Relaxed surfaces of Sr8Ti7O24 (Aea2)

Miller indices refer to the conventional cell with roughly a = 5.6 Å, b = 61.7 Å, c = 5.5 Å. A slab's termination, or an adsorbate's site, needn't be the most stable one. Unless it was free, the lattice is the bulk crystal's, which may come from another functional.

A (111) slab (144 O, 48 Sr and 42 Ti atoms), relaxed in r2SCAN+U with the first 85 atoms held:
234
Lattice="7.8414 0 0 1.9556 30.8939 0 0 0 27.2624" pbc="T T F"
Sr 1.964 8.872 11.462
Sr 5.88 8.872 11.458
O 7.879 10.933 11.517
O 3.949 10.695 11.556
O 1.904 16.279 11.613
Sr 1.938 12.857 11.695
Sr 5.901 12.854 11.737
O 5.143 15.247 11.877
O 6.2 16.255 11.987
O 3.995 18.098 12.01
O 7.862 18.332 12.034
O 5.808 20.182 12.019
Ti 1.946 18.244 12.069
Ti 5.869 18.244 12.071
O 2.121 20.167 12.252
O 7.883 22.003 12.269
Ti 1.959 22.119 12.307
Ti 5.878 22.119 12.305
O 3.96 22.233 12.266
O 1.888 24.071 12.277
O 6.032 24.056 12.499
O 3.959 25.898 12.517
Ti 1.963 26.007 12.547
Ti 5.885 26.007 12.548
O 7.88 26.119 12.513
O 5.81 27.961 12.528
O 1.952 15.201 12.603
O 2.107 27.947 12.745
O 7.775 0.957 12.776
O 7.879 29.79 12.756
Ti 1.966 29.897 12.793
Ti 5.886 29.897 12.793
O 3.959 30.007 12.77
O 4.072 0.944 12.992
O 2.004 2.786 12.994
Ti 3.928 2.893 13.042
Ti 7.85 2.893 13.042
O 5.924 3.004 13.026
O 3.854 4.848 13.019
O 7.997 4.834 13.241
O 5.925 6.672 13.241
Ti 3.924 6.78 13.296
Ti 7.843 6.78 13.294
O 2.007 6.9 13.273
O 7.774 8.738 13.256
O 3.869 12.661 13.347
O 4.086 8.723 13.489
O 1.986 10.571 13.505
O 5.961 10.806 13.511
Ti 3.912 10.654 13.551
Ti 7.834 10.654 13.553
O 8.165 12.637 13.721
O 7.108 13.651 13.74
Sr 3.903 16.045 13.862
Sr 7.866 16.042 13.904
O 2.003 17.976 13.929
O 5.914 18.207 13.998
Sr 3.929 20.027 14.136
Sr 7.845 20.028 14.132
O 5.913 21.879 14.211
O 2.01 22.108 14.227
Sr 3.933 23.935 14.374
Sr 7.856 23.935 14.376
O 3.917 13.605 14.466
O 1.992 25.775 14.462
O 5.93 25.994 14.476
Sr 3.939 27.828 14.619
Sr 7.858 27.828 14.618
O 5.921 29.666 14.71
O 2 29.883 14.723
Sr 1.982 0.825 14.865
Sr 5.904 0.825 14.867
O 7.895 2.661 14.956
O 3.957 2.881 14.97
Sr 1.98 4.716 15.118
Sr 5.898 4.717 15.116
O 3.975 6.547 15.202
O 7.878 6.776 15.215
Sr 1.969 8.623 15.371
Sr 5.894 8.623 15.375
O 3.968 10.684 15.43
O 7.879 10.446 15.469
O 5.834 16.03 15.526
Sr 1.99 12.606 15.65
Sr 5.868 12.608 15.608
O 2.017 17.111 6.915
O 5.926 17.146 6.867
O 5.926 16.487 8.08
O 1.994 16.5 8.157
Ti 1.914 18.565 8.191
Ti 5.829 18.551 8.211
O 2.023 20.467 8.225
O 3.974 18.497 8.299
O 7.899 18.5 8.28
O 5.93 20.465 8.354
O 3.992 22.404 8.423
O 7.915 22.395 8.415
O 5.955 24.35 8.432
Ti 1.906 22.356 8.499
Ti 5.827 22.391 8.499
O 2.02 24.341 8.591
Ti 5.839 26.217 8.724
Ti 1.92 26.254 8.732
O 3.997 26.278 8.653
O 7.919 26.286 8.665
O 2.036 28.233 8.682
O 5.945 28.227 8.829
O 4.006 1.227 8.93
O 4 30.173 8.902
O 7.921 30.165 8.903
Ti 1.925 30.099 8.968
Ti 5.845 30.13 8.974
O 7.912 1.223 9.077
O 5.968 3.173 9.141
Ti 3.896 3.084 9.219
Ti 7.813 3.126 9.223
O 2.05 3.16 9.155
O 7.937 5.12 9.196
O 3.997 5.115 9.35
O 5.983 7.046 9.449
O 2.062 7.07 9.428
O 4.066 8.986 9.422
Ti 3.892 7.005 9.497
Ti 7.815 6.979 9.496
O 8.249 12.88 9.519
O 7.941 8.989 9.602
O 2.111 10.947 9.587
O 6.007 11.01 9.609
Ti 3.908 10.799 9.688
Ti 7.818 10.847 9.702
O 4.25 12.85 9.662
Sr 7.835 16.379 9.809
Sr 3.926 16.37 9.865
O 3.373 13.866 9.976
O 5.935 18.25 10.117
O 1.992 18.383 10.146
Sr 3.91 20.275 10.129
Sr 7.812 20.27 10.132
O 1.996 22.176 10.328
O 5.927 22.374 10.335
Sr 7.842 24.198 10.34
O 7.724 13.846 10.395
Sr 3.898 24.195 10.354
O 5.917 26.047 10.562
O 2.012 26.243 10.576
Sr 3.928 28.083 10.573
Sr 7.827 28.082 10.586
Sr 1.952 1.074 10.831
Sr 5.897 1.073 10.818
O 2.006 29.935 10.807
O 5.926 30.125 10.82
O 3.982 2.923 11.056
O 7.885 3.117 11.069
Sr 1.974 4.955 11.07
Sr 5.879 4.957 11.085
O 7.914 6.817 11.331
O 3.97 7.035 11.343
O 2.134 15.91 15.746
O 3.94 18.066 15.943
O 7.882 17.91 15.959
Ti 1.975 17.975 16.004
Ti 5.933 18.003 15.99
O 1.916 19.912 15.996
O 5.994 19.923 16.179
O 3.954 21.795 16.212
Ti 1.994 21.877 16.242
Ti 5.911 21.87 16.237
O 7.877 21.932 16.201
O 5.853 23.817 16.238
O 2.057 23.8 16.426
O 7.875 25.699 16.454
Ti 1.992 25.76 16.489
O 3.954 25.81 16.452
Ti 5.912 25.771 16.488
O 1.943 27.706 16.49
O 6.117 15.001 16.558
O 3.911 0.708 16.738
O 5.966 27.696 16.667
O 3.954 29.601 16.696
Ti 1.991 29.667 16.735
Ti 5.912 29.655 16.735
O 7.875 29.697 16.705
O 1.816 14.907 16.788
O 0.085 0.696 16.915
O 5.917 2.607 16.937
O 1.999 2.698 16.96
Ti 3.955 2.669 16.992
Ti 7.875 2.665 16.984
O 7.831 4.6 16.986
O 4.004 4.599 17.177
O 2 6.508 17.185
O 5.913 6.606 17.209
Ti 7.875 6.598 17.237
O 3.904 8.534 17.227
Ti 3.952 6.56 17.262
O 7.925 8.48 17.389
O 5.888 10.437 17.415
O 2.023 10.536 17.42
Ti 7.866 10.56 17.442
O 7.839 12.388 17.355
Sr 3.989 15.838 17.505
Ti 3.95 10.445 17.559
O 3.992 12.641 17.594
Sr 3.938 19.772 17.825
Sr 7.914 19.838 17.826
O 5.866 17.744 17.859
O 2.003 17.865 17.87
Sr 7.841 15.912 18.115
O 1.977 21.635 18.136
O 5.93 21.833 18.15
Sr 4 23.708 18.082
Sr 7.844 23.709 18.081
Sr 3.923 27.606 18.326
Sr 7.916 27.608 18.325
O 5.909 25.539 18.386
O 1.995 25.718 18.399
Sr 2.035 0.608 18.572
Sr 5.89 0.611 18.572
O 1.994 29.432 18.634
O 5.911 29.608 18.645
Sr 1.95 4.521 18.82
Sr 5.97 4.516 18.819
O 3.976 13.558 18.785
O 3.964 2.427 18.882
O 7.87 2.609 18.894
O 7.883 6.336 19.134
O 3.946 6.528 19.142
Sr 1.974 8.475 19.071
Sr 5.944 8.465 19.067
Sr 1.721 12.572 19.219
Sr 6.168 12.501 19.265
O 3.965 10.223 19.358
O 7.874 10.407 19.357
O 7.841 14.1 19.658

A (131) slab (144 O, 48 Sr and 42 Ti atoms), relaxed in r2SCAN+U with the first 128 atoms held:
234
Lattice="7.8414 0 0 -1.9747 31.3875 0 0 0 30.0527" pbc="T T F"
O 2.289 13.54 11.919
O 2.014 3.875 11.969
Ti 0.013 3.975 12.037
Ti 3.932 3.975 12.036
O 5.937 4.097 12.029
Sr 0.016 25.428 12.121
Sr 3.939 25.428 12.123
O 3.862 5.923 12.242
O 0.084 15.365 12.172
Ti 5.877 15.503 12.249
O 3.951 15.595 12.226
Ti 1.958 15.502 12.251
O 5.882 12.417 12.399
O 1.897 17.432 12.441
O 5.921 27.241 12.442
O 0.175 5.879 12.47
O 2 27.455 12.482
O 5.916 7.71 12.717
O 6.052 17.388 12.67
Ti 0 7.787 12.773
Ti 3.923 7.786 12.775
O 2.049 7.943 12.752
O -0.042 9.804 12.821
O 3.972 19.207 12.915
O 0.049 19.436 12.941
Sr 0.018 29.258 12.853
Sr 3.937 29.258 12.852
Ti 1.967 19.318 12.966
Ti 5.889 19.318 12.968
O 4.254 9.734 13.189
O 5.819 21.258 13.181
O 2.01 31.069 13.171
O -1.929 31.285 13.212
O 3.197 10.737 13.334
O 2.121 21.216 13.4
Sr 1.987 1.701 13.586
Sr 5.91 1.701 13.588
O 0.048 23.041 13.648
Ti 1.974 23.145 13.692
Ti 5.894 23.146 13.691
O 3.969 23.261 13.671
Sr -0.008 13.097 13.754
Sr 3.955 13.089 13.795
O 0.064 3.507 13.9
O 3.967 3.732 13.941
O 1.899 25.086 13.916
O 0.006 10.601 14.049
O 5.933 15.005 14.061
O 6.037 25.046 14.129
O 2.003 15.226 14.158
Sr 1.983 5.545 14.33
Sr 5.899 5.545 14.326
O 3.968 26.873 14.37
Ti 1.975 26.975 14.42
Ti 5.896 26.975 14.42
O 0.048 27.087 14.411
Sr 0.018 17.014 14.522
Sr 3.934 17.015 14.518
O 0.057 7.583 14.641
O 5.82 28.916 14.646
O 3.968 7.341 14.65
O 2.002 18.843 14.827
O 5.94 19.068 14.872
O 2.117 28.875 14.859
Sr 1.957 9.47 15.057
Sr 5.92 9.462 15.099
O 0.048 30.703 15.091
O 3.969 30.916 15.15
Sr 0.022 20.862 15.245
Sr 3.945 20.862 15.247
Ti 1.973 30.803 15.152
Ti 5.894 30.803 15.152
O 3.873 1.358 15.373
O 1.923 12.875 15.402
O 5.162 11.818 15.536
O 0.175 1.316 15.591
O 5.922 22.676 15.562
O 2.019 22.892 15.603
O 5.944 3.14 15.82
O 6.219 12.805 15.771
Ti 0.021 3.241 15.887
Ti 3.943 3.241 15.888
O 2.026 3.362 15.88
O 4.015 14.63 16.024
Sr 0.027 24.694 15.974
Sr 3.947 24.694 15.972
O -0.049 5.188 16.093
Ti 1.965 14.768 16.1
Ti 5.888 14.768 16.102
O 0.04 14.86 16.077
O 4.105 5.145 16.322
O 1.971 11.682 16.251
O 5.827 16.697 16.292
O 2.01 26.507 16.293
O 5.931 26.72 16.334
O 2.14 16.653 16.521
O 2.005 6.976 16.569
Ti 0.012 7.052 16.626
Ti 3.931 7.052 16.624
O 5.98 7.209 16.604
O 3.888 9.069 16.672
Sr 0.026 28.524 16.703
Sr 3.948 28.523 16.704
O 0.061 18.473 16.767
Ti 1.978 18.583 16.819
Ti 5.897 18.583 16.818
O 3.979 18.702 16.792
O 0.343 8.999 17.04
O 1.907 20.523 17.033
O -1.902 30.334 17.022
O 2.001 30.551 17.064
O 7.127 10.003 17.186
O 6.051 20.482 17.251
Sr 1.999 0.966 17.439
Sr 5.917 0.966 17.437
O 3.978 22.307 17.499
Ti 1.982 22.411 17.542
Ti 5.904 22.411 17.543
O 0.058 22.526 17.523
Sr 0.044 12.355 17.646
Sr 3.922 12.363 17.605
O 3.994 2.772 17.751
O 0.056 2.998 17.792
O 5.829 24.352 17.767
O 3.936 9.866 17.9
O 2.022 14.27 17.913
O 5.933 14.491 18.01
O 2.126 24.311 17.98
O 2.477 14.851 7.24
O 2.034 13.835 7.958
O 5.835 14.34 8.284
O 3.939 16.297 8.287
O 0.062 16.173 8.362
Ti 5.907 16.077 8.497
Ti 1.924 16.376 8.525
O 5.908 18.2 8.692
O 1.986 18.159 8.866
O 0.058 20.075 9.128
O 3.968 20.083 9.127
Ti 5.848 19.991 9.189
Ti 1.938 20.158 9.239
O 2.016 22.013 9.382
O 5.939 22.008 9.543
Sr -0.057 13.626 9.637
Sr 3.926 13.664 9.757
O -0.057 11.189 9.876
O 0.081 23.912 9.863
O 3.988 23.904 9.872
Ti 5.857 23.883 9.935
Ti 1.937 23.922 9.955
O 3.883 11.32 10.102
O 5.952 25.84 10.104
O 2.045 15.726 10.22
O 5.901 16.002 10.347
O 2.035 25.798 10.276
Sr -0.034 17.794 10.596
Sr 3.94 17.784 10.596
O 0.08 27.72 10.585
O 3.994 27.729 10.588
Ti 1.939 27.739 10.676
Ti 5.859 27.668 10.661
O 2.02 29.655 10.836
Sr 5.851 10.488 11.007
O 5.916 19.616 10.996
O 2.008 19.838 11.036
O 5.961 29.63 11.006
Sr 1.926 10.509 11.057
O 5.963 0.136 11.303
O 2.048 0.185 11.325
Sr -0.029 21.638 11.302
Sr 3.949 21.64 11.295
Ti -0.009 0.141 11.4
Ti 3.918 0.122 11.397
O 0.007 2.114 11.52
O 5.832 13.572 11.502
O 1.157 12.703 11.626
O 4.046 2.07 11.682
O 2.003 23.438 11.723
O 5.938 23.635 11.761
Sr 5.92 4.805 18.222
Sr 1.999 4.87 18.229
Sr -0.006 16.307 18.179
Sr 3.995 16.292 18.182
O 0.047 26.119 18.234
O 3.969 26.32 18.295
Ti 5.931 26.267 18.343
O 0.024 6.628 18.42
O 3.981 6.866 18.425
Ti 2.004 26.258 18.35
O 1.905 28.141 18.532
O 5.922 18.097 18.654
O 2.016 18.329 18.701
O 6.031 28.109 18.706
O 2.032 11.246 18.876
Sr 0.079 20.192 18.899
Sr 3.928 20.182 18.896
O 3.964 29.931 18.948
O 0.045 30.115 19.028
Sr 5.914 8.453 19.072
Ti 2.01 30.112 19.085
Ti 5.92 30.107 19.089
O -0.034 0.569 19.264
Sr 2.039 8.776 19.294
O 4.072 0.536 19.422
O 1.999 21.912 19.387
O 5.938 22.119 19.429
Sr 0.021 24.02 19.624
Sr 4.012 24.026 19.616
O 2.015 2.378 19.664
O 5.94 2.533 19.738
Ti 0.062 2.591 19.817
Ti 3.967 2.59 19.819
O 3.907 4.408 19.958
O 0.124 4.391 20.082
O 5.933 25.735 20.158
O 1.989 25.923 20.203
O 5.926 6.222 20.345
O 2.015 6.327 20.388
Sr 0.086 27.894 20.383
Sr 3.952 27.888 20.388
O -0.009 8.284 20.584
Ti 0.06 6.489 20.666
Ti 3.968 6.506 20.698
O 4.035 8.286 20.713
O 2.021 29.56 20.895
O 5.898 29.709 20.926
Sr 2.014 0.383 21.125
Sr 5.961 0.398 21.127
O 0.077 2.01 21.612
O 3.953 2.109 21.637
Sr 2.024 4.291 21.92
Sr 5.929 4.276 21.9
O 0.046 5.718 22.313
O 3.982 5.68 22.314

A (131) slab (144 O, 48 Sr and 42 Ti atoms), relaxed in r2SCAN+U with the first 128 atoms held:
234
Lattice="7.8414 0 0 -1.9747 31.3875 0 0 0 30.0527" pbc="T T F"
O 2.289 13.54 11.919
O 2.014 3.875 11.969
Ti 0.013 3.975 12.037
Ti 3.932 3.975 12.036
O 5.937 4.097 12.029
Sr 0.016 25.428 12.121
Sr 3.939 25.428 12.123
O 3.862 5.923 12.242
O 0.084 15.365 12.172
Ti 5.877 15.503 12.249
O 3.951 15.595 12.226
Ti 1.958 15.502 12.251
O 5.882 12.417 12.399
O 1.897 17.432 12.441
O 5.921 27.241 12.442
O 0.175 5.879 12.47
O 2 27.455 12.482
O 5.916 7.71 12.717
O 6.052 17.388 12.67
Ti 0 7.787 12.773
Ti 3.923 7.786 12.775
O 2.049 7.943 12.752
O -0.042 9.804 12.821
O 3.972 19.207 12.915
O 0.049 19.436 12.941
Sr 0.018 29.258 12.853
Sr 3.937 29.258 12.852
Ti 1.967 19.318 12.966
Ti 5.889 19.318 12.968
O 4.254 9.734 13.189
O 5.819 21.258 13.181
O 2.01 31.069 13.171
O -1.929 31.285 13.212
O 3.197 10.737 13.334
O 2.121 21.216 13.4
Sr 1.987 1.701 13.586
Sr 5.91 1.701 13.588
O 0.048 23.041 13.648
Ti 1.974 23.145 13.692
Ti 5.894 23.146 13.691
O 3.969 23.261 13.671
Sr -0.008 13.097 13.754
Sr 3.955 13.089 13.795
O 0.064 3.507 13.9
O 3.967 3.732 13.941
O 1.899 25.086 13.916
O 0.006 10.601 14.049
O 5.933 15.005 14.061
O 6.037 25.046 14.129
O 2.003 15.226 14.158
Sr 1.983 5.545 14.33
Sr 5.899 5.545 14.326
O 3.968 26.873 14.37
Ti 1.975 26.975 14.42
Ti 5.896 26.975 14.42
O 0.048 27.087 14.411
Sr 0.018 17.014 14.522
Sr 3.934 17.015 14.518
O 0.057 7.583 14.641
O 5.82 28.916 14.646
O 3.968 7.341 14.65
O 2.002 18.843 14.827
O 5.94 19.068 14.872
O 2.117 28.875 14.859
Sr 1.957 9.47 15.057
Sr 5.92 9.462 15.099
O 0.048 30.703 15.091
O 3.969 30.916 15.15
Sr 0.022 20.862 15.245
Sr 3.945 20.862 15.247
Ti 1.973 30.803 15.152
Ti 5.894 30.803 15.152
O 3.873 1.358 15.373
O 1.923 12.875 15.402
O 5.162 11.818 15.536
O 0.175 1.316 15.591
O 5.922 22.676 15.562
O 2.019 22.892 15.603
O 5.944 3.14 15.82
O 6.219 12.805 15.771
Ti 0.021 3.241 15.887
Ti 3.943 3.241 15.888
O 2.026 3.362 15.88
O 4.015 14.63 16.024
Sr 0.027 24.694 15.974
Sr 3.947 24.694 15.972
O -0.049 5.188 16.093
Ti 1.965 14.768 16.1
Ti 5.888 14.768 16.102
O 0.04 14.86 16.077
O 4.105 5.145 16.322
O 1.971 11.682 16.251
O 5.827 16.697 16.292
O 2.01 26.507 16.293
O 5.931 26.72 16.334
O 2.14 16.653 16.521
O 2.005 6.976 16.569
Ti 0.012 7.052 16.626
Ti 3.931 7.052 16.624
O 5.98 7.209 16.604
O 3.888 9.069 16.672
Sr 0.026 28.524 16.703
Sr 3.948 28.523 16.704
O 0.061 18.473 16.767
Ti 1.978 18.583 16.819
Ti 5.897 18.583 16.818
O 3.979 18.702 16.792
O 0.343 8.999 17.04
O 1.907 20.523 17.033
O -1.902 30.334 17.022
O 2.001 30.551 17.064
O 7.127 10.003 17.186
O 6.051 20.482 17.251
Sr 1.999 0.966 17.439
Sr 5.917 0.966 17.437
O 3.978 22.307 17.499
Ti 1.982 22.411 17.542
Ti 5.904 22.411 17.543
O 0.058 22.526 17.523
Sr 0.044 12.355 17.646
Sr 3.922 12.363 17.605
O 3.994 2.772 17.751
O 0.056 2.998 17.792
O 5.829 24.352 17.767
O 3.936 9.866 17.9
O 2.022 14.27 17.913
O 5.933 14.491 18.01
O 2.126 24.311 17.98
O 2 15.109 6.866
O 1.99 14.25 7.895
O 5.869 14.333 8.292
O 0.038 16.222 8.445
O 3.946 16.254 8.433
Ti 5.873 16.075 8.508
Ti 1.962 16.323 8.476
O 5.932 18.237 8.691
O 1.99 18.165 8.853
O 0.069 20.116 9.124
O 3.964 20.107 9.118
Ti 5.873 19.97 9.182
Ti 1.956 20.11 9.229
O 2.022 22.033 9.387
O 5.94 22.043 9.533
Sr -0.038 13.734 9.675
Sr 3.914 13.743 9.71
O -0.009 11.272 9.895
O 0.078 23.93 9.864
Ti 1.948 23.884 9.947
O 3.985 23.927 9.874
Ti 5.868 23.875 9.933
O 3.878 11.367 10.075
O 5.95 25.865 10.094
O 2.011 15.725 10.263
O 2.031 25.817 10.272
O 5.91 15.992 10.366
Sr -0.006 17.75 10.574
Sr 3.93 17.751 10.577
O 0.075 27.736 10.589
O 3.989 27.745 10.592
Ti 1.946 27.714 10.673
Ti 5.866 27.662 10.658
O 2.016 29.667 10.833
Sr 5.865 10.542 10.964
O 5.922 19.635 10.996
O 2.011 19.839 11.031
O 5.956 29.646 11.002
Sr 1.952 10.507 11.059
O 5.959 0.148 11.305
O 2.042 0.194 11.327
Sr -0.02 21.618 11.304
Sr 3.954 21.619 11.295
Ti 0.001 0.138 11.399
Ti 3.926 0.111 11.393
O 0.006 2.121 11.516
O 5.828 13.568 11.499
O 4.043 2.078 11.678
O 1.175 12.687 11.659
O 2.004 23.443 11.724
O 5.938 23.646 11.762
Sr 5.92 4.807 18.223
Sr 1.997 4.872 18.228
Sr -0.006 16.306 18.179
Sr 3.995 16.291 18.181
O 0.047 26.12 18.235
Ti 2.004 26.256 18.35
O 3.969 26.321 18.294
Ti 5.931 26.265 18.343
O 0.023 6.629 18.42
O 3.98 6.863 18.427
O 1.905 28.142 18.532
O 5.922 18.099 18.656
O 2.016 18.331 18.702
O 6.03 28.109 18.707
O 1.995 11.279 18.874
Sr 0.08 20.188 18.898
Sr 3.928 20.179 18.895
O 3.964 29.933 18.949
O 0.044 30.116 19.029
Sr 5.91 8.465 19.059
Ti 2.009 30.11 19.085
Ti 5.92 30.105 19.089
O -0.035 0.57 19.263
Sr 2.029 8.803 19.283
O 4.071 0.537 19.422
O 1.999 21.916 19.388
O 5.938 22.123 19.43
Sr 0.021 24.016 19.623
Sr 4.012 24.021 19.616
O 2.014 2.379 19.664
O 5.939 2.534 19.739
Ti 0.061 2.589 19.817
Ti 3.966 2.588 19.819
O 3.904 4.408 19.958
O 0.123 4.391 20.082
O 5.932 25.736 20.158
O 1.99 25.926 20.203
O 5.923 6.229 20.339
O 2.012 6.337 20.379
Sr 0.086 27.89 20.381
Sr 3.952 27.885 20.387
O -0.014 8.293 20.578
Ti 0.056 6.5 20.656
Ti 3.963 6.516 20.684
O 4.03 8.296 20.701
O 2.02 29.561 20.895
O 5.898 29.713 20.927
Sr 2.013 0.379 21.124
Sr 5.962 0.395 21.126
O 0.077 2.011 21.611
O 3.952 2.111 21.636
Sr 2.019 4.293 21.909
Sr 5.927 4.282 21.892
O 0.043 5.726 22.304
O 3.977 5.689 22.302

A (131) slab (144 O, 48 Sr and 42 Ti atoms), relaxed in r2SCAN+U with the first 81 atoms held:
234
Lattice="7.8414 0 0 -1.9747 31.3875 0 0 0 26.9666" pbc="T T F"
O 1.983 20.312 11.519
O 5.921 20.537 11.564
O 2.098 30.344 11.551
Sr 1.938 10.939 11.749
O 2.004 0.785 11.783
Ti 0.009 0.885 11.844
Ti 3.928 0.885 11.843
O 5.924 0.997 11.842
Sr 5.901 10.931 11.79
Sr 0.003 22.332 11.937
Sr 3.926 22.331 11.939
O 3.854 2.827 12.064
O 1.904 14.345 12.094
O 5.143 13.288 12.228
O 0.156 2.786 12.283
O 5.903 24.146 12.253
O 2 24.362 12.295
O 5.925 4.609 12.512
O 6.2 14.274 12.463
Ti 0.002 4.71 12.579
Ti 3.924 4.71 12.58
O 2.007 4.832 12.572
O 3.995 16.1 12.715
Sr 0.008 26.163 12.666
Sr 3.928 26.163 12.664
O -0.068 6.658 12.785
Ti 1.946 16.237 12.792
Ti 5.869 16.237 12.794
O 0.021 16.329 12.769
O 1.952 13.151 12.942
O 4.086 6.614 13.014
O 5.808 18.166 12.984
O 1.991 27.976 12.985
O 5.911 28.189 13.025
O 2.121 18.122 13.213
O 1.986 8.445 13.26
Ti -0.007 8.521 13.318
Ti 3.912 8.521 13.316
O 5.961 8.678 13.295
O 3.869 10.538 13.364
Sr 0.007 29.993 13.395
Sr 3.929 29.992 13.396
O 0.041 19.942 13.459
Ti 1.959 20.052 13.511
Ti 5.878 20.053 13.51
O 3.96 20.171 13.484
O 0.054 0.416 13.714
O 0.324 10.468 13.732
O 1.888 21.993 13.724
O 3.957 0.632 13.755
O 7.108 11.472 13.877
O 6.032 21.951 13.943
Sr 1.98 2.435 14.131
Sr 5.898 2.436 14.129
O 3.959 23.776 14.191
Ti 1.963 23.88 14.234
Ti 5.885 23.88 14.235
O 0.038 23.995 14.214
Sr 0.025 13.824 14.338
Sr 3.903 13.832 14.297
O 3.975 4.241 14.443
O 0.037 4.467 14.484
O 5.81 25.821 14.459
O 3.917 11.336 14.592
O 2.003 15.739 14.604
O 5.914 15.961 14.702
O 2.107 25.78 14.672
Sr 1.969 6.28 14.869
Sr 5.894 6.279 14.873
O 0.038 27.608 14.913
Ti 1.966 27.709 14.963
Ti 5.886 27.709 14.963
O 3.959 27.821 14.954
Sr 0.004 17.75 15.061
Sr 3.929 17.749 15.065
O 0.038 8.076 15.193
O 3.968 8.318 15.184
O 1.889 29.65 15.189
O 5.913 19.577 15.371
O 2.01 19.803 15.415
O -1.814 29.61 15.402
O 2.227 1.486 7.788
O 5.842 1.538 7.786
O -1.891 31.221 7.789
Ti -0.033 1.555 8.012
Ti 3.977 1.861 8.148
O 4.639 13.942 8.119
O 0.695 14.034 8.137
O 0.181 3.619 8.157
Sr 2.559 12.528 8.174
Sr 6.458 12.346 8.322
Sr 0.012 23.234 8.381
Sr 3.906 23.244 8.384
O 1.965 24.875 8.415
O 5.909 24.981 8.457
O 3.988 3.576 8.62
O 1.841 14.838 8.631
O 5.997 5.429 8.713
O 2.128 5.567 8.701
O 5.75 14.739 8.69
Ti -0.005 5.349 8.751
O -0.114 16.81 8.819
O 3.825 16.817 8.827
Ti 3.935 5.564 8.86
O 4.223 7.464 8.893
O 6.215 9.634 8.971
Ti 1.959 16.919 9.002
Ti 5.87 16.896 9.023
Sr 3.937 26.944 8.989
Sr -0.011 26.966 8.989
O 0.131 7.387 9.096
O 2.227 9.444 9.056
O 1.888 18.799 9.181
O 5.879 28.52 9.169
O 2.01 28.825 9.163
Ti 0.11 9.187 9.399
Ti 4.009 9.216 9.389
O 0.625 11.316 9.421
O 4.428 11.276 9.395
O 5.832 18.78 9.369
O -0.02 20.82 9.424
O 3.905 20.792 9.424
Sr -0.057 30.724 9.432
Sr 4.011 30.66 9.414
Ti 1.976 20.623 9.747
O 5.855 22.595 9.71
O 4.014 1.031 9.773
Ti 5.894 20.662 9.764
O 1.969 22.572 9.837
O 0.026 1.479 9.853
Sr 1.927 3.211 10.27
Sr 5.942 3.206 10.326
O 3.541 12.081 10.257
O -0.178 12.13 10.375
O 0.016 24.515 10.385
O 3.93 24.597 10.369
Ti 1.96 24.703 10.372
Ti 5.896 24.682 10.38
Sr 3.961 14.601 10.522
Sr 0.014 14.678 10.474
O 0.089 4.987 10.55
O 3.984 5.339 10.645
O 1.915 26.514 10.618
O 5.874 16.5 10.764
O 1.935 16.632 10.786
O 5.96 26.453 10.828
Sr 1.927 6.975 11.043
Sr 5.944 6.993 11.019
O 3.944 28.329 11.071
O 0.023 28.491 11.063
Ti 1.983 28.544 11.067
Ti 5.888 28.507 11.057
O 4.042 8.972 11.175
O 0.077 9.087 11.202
O 5.814 30.408 11.201
Sr -0.022 18.436 11.252
Sr 3.922 18.416 11.262
O 5.926 0.024 15.656
O 2.006 0.253 15.719
Sr 5.893 10.124 15.741
Ti 3.971 0.142 15.831
Ti 0.044 0.206 15.798
O -0.076 2.091 15.865
Sr 2.054 10.12 15.869
Sr -0.014 21.375 15.946
O 1.261 12.525 16.012
O 5.738 13.553 15.961
Sr 3.974 21.371 15.955
O 4.082 2.011 16.115
O 2 23.356 16.073
O 5.918 23.626 16.151
O 2.003 3.82 16.348
O 2.326 13.487 16.327
O 5.923 4.035 16.443
Ti 0.049 4.036 16.524
Ti 3.953 4.032 16.539
Sr 3.978 25.358 16.532
O 3.859 5.87 16.631
O 0.077 15.264 16.554
O 3.954 15.523 16.647
Sr -0.044 25.354 16.589
Ti 5.977 15.493 16.743
O 0.156 5.843 16.78
O 6.11 12.406 16.81
Ti 2.018 15.503 16.78
O 1.903 17.376 16.792
O 5.894 27.158 16.856
O 2.026 27.53 16.94
O 6.047 17.318 17.011
O 5.909 7.653 17.097
O 2.024 7.811 17.166
O -0.017 9.803 17.321
O 3.974 19.134 17.305
O 0.044 19.257 17.347
Sr -0.039 29.367 17.336
Sr 4.052 29.39 17.312
Ti 0.035 7.844 17.417
Ti 3.961 7.843 17.441
O 0.025 0.021 17.615
O 4.17 9.756 17.584
Ti 1.999 19.246 17.621
O 1.997 31.057 17.627
Ti 5.932 19.317 17.684
O 5.904 21.271 17.693
Sr 2.002 1.818 17.834
Sr 5.962 1.839 17.816
O 3.321 10.899 17.815
O 2.063 21.212 17.781
Ti 1.928 23.016 17.89
Sr 4.138 13.14 17.982
O 0.095 23.122 17.987
O 3.971 23.191 17.998
Ti 5.829 23.197 17.981
Sr 0.19 13.075 18.092
O 1.998 25.051 18.183
O 0.064 3.471 18.306
O 3.933 3.607 18.347
O -0.039 10.694 18.429
O 5.967 14.941 18.494
O 5.982 25.006 18.516
Sr 2.002 5.679 18.63
Sr 5.925 5.659 18.624
O 1.981 15.206 18.581
Ti 1.993 26.759 18.613
Ti 5.841 27.059 18.73
Sr 0.043 17.07 18.839
Sr 3.994 17.06 18.821
O 0.222 27.116 18.922
O 3.867 27.078 18.921
O 5.948 28.772 18.947
O 3.969 7.04 19.022
O 0.026 7.131 19.025
O 2.017 18.493 19.203
O 5.923 18.596 19.28
